Relaxed crystal structures

LaCoHf2N4 (Immm), relaxed in r2SCAN:
{"group": "Immm", "cell": {"a": 3.294, "b": 5.48, "c": 10.788}, "sites": [["La", "2a", 0, 0, 0], ["Co", "2c", 0.5, 0.5, 0], ["Hf", "4j", 0.5, 0, 0.2876], ["N", "8l", 0, 0.2362, 0.3622]]}

LaCoHf2N4 (Cmcm), relaxed in r2SCAN:
{"group": "Cmcm", "cell": {"a": 3.283, "b": 11.008, "c": 11.142}, "sites": [["La", "4c", 0, 0.3976, 0.25], ["Co", "4c", 0, 0.6605, 0.25], ["Hf", "8f", 0, 0.1342, 0.0535], ["N", "4c", 0, 0.0639, 0.25], ["N", "8f", 0, 0.2369, 0.6078], ["N", "4b", 0, 0.5, 0]]}

LiLaHf2N4 (Immm), no spin, relaxed in r2SCAN:
{"group": "Immm", "cell": {"a": 3.225, "b": 5.56, "c": 11.198}, "sites": [["La", "2a", 0, 0, 0], ["Li", "2c", 0.5, 0.5, 0], ["Hf", "4j", 0.5, 0, 0.2849], ["N", "8l", 0, 0.2409, 0.3587]]}

LiLaHf2N4 (Cmcm), no spin, relaxed in r2SCAN:
{"group": "Cmcm", "cell": {"a": 3.291, "b": 10.812, "c": 11.068}, "sites": [["La", "4c", 0, 0.3961, 0.25], ["Li", "4c", 0, 0.6635, 0.25], ["Hf", "8f", 0, 0.1347, 0.0573], ["N", "4c", 0, 0.0665, 0.25], ["N", "8f", 0, 0.239, 0.6078], ["N", "4b", 0, 0.5, 0]]}

LaCoHf2N4 (C2/m), relaxed in r2SCAN:
{"group": "C2/m", "cell": {"a": 11.729, "b": 3.321, "c": 5.72, "beta": 92.55}, "sites": [["La", "2a", 0, 0, 0], ["Co", "2c", 0, 0, 0.5], ["Hf", "4i", 0.2534, 0, 0.7494], ["N", "4i", 0.1492, 0, 0.3962], ["N", "4i", 0.6542, 0, 0.9146]]}

LaCoHf2N4 (P-3m1), relaxed in r2SCAN:
{"group": "P-3m1", "cell": {"a": 3.367, "c": 11.454}, "sites": [["Co", "1a", 0, 0, 0], ["La", "1b", 0, 0, 0.5], ["N", "2c", 0, 0, 0.1605], ["Hf", "2d", "1/3", "2/3", 0.2367], ["N", "2d", "2/3", "1/3", 0.3547]]}

LaCoHf2N4 (P2/c), relaxed in r2SCAN:
{"group": "P2/c", "cell": {"a": 5.67, "b": 6.762, "c": 5.844, "beta": 110.89}, "sites": [["La", "2e", 0, 0.1246, 0.25], ["Co", "2f", 0.5, 0.3762, 0.25], ["Hf", "2e", 0, 0.613, 0.25], ["Hf", "2f", 0.5, 0.8086, 0.25], ["N", "4g", 0.2381, 0.3908, 0.5266], ["N", "4g", 0.2649, 0.8491, 0.4695]]}

LaCoHf2N4 (P2/c), no spin, relaxed in r2SCAN:
{"group": "P2/c", "cell": {"a": 5.884, "b": 6.358, "c": 5.995, "beta": 115.89}, "sites": [["La", "2e", 0, 0.1315, 0.25], ["Co", "2f", 0.5, 0.3506, 0.25], ["Hf", "2e", 0, 0.617, 0.25], ["Hf", "2f", 0.5, 0.8302, 0.25], ["N", "4g", 0.2405, 0.4079, 0.5596], ["N", "4g", 0.2845, 0.8609, 0.5008]]}

LaCoHf2N4 (Pmma), relaxed in r2SCAN:
{"group": "Pmma", "cell": {"a": 5.487, "b": 3.33, "c": 10.741}, "sites": [["Co", "2e", 0.25, 0, 0.1299], ["La", "2f", 0.25, 0.5, 0.8829], ["Hf", "2f", 0.25, 0.5, 0.3336], ["Hf", "2e", 0.25, 0, 0.5932], ["N", "2a", 0, 0, 0], ["N", "4i", 0.0149, 0, 0.2686], ["N", "2d", 0, 0.5, 0.5]]}
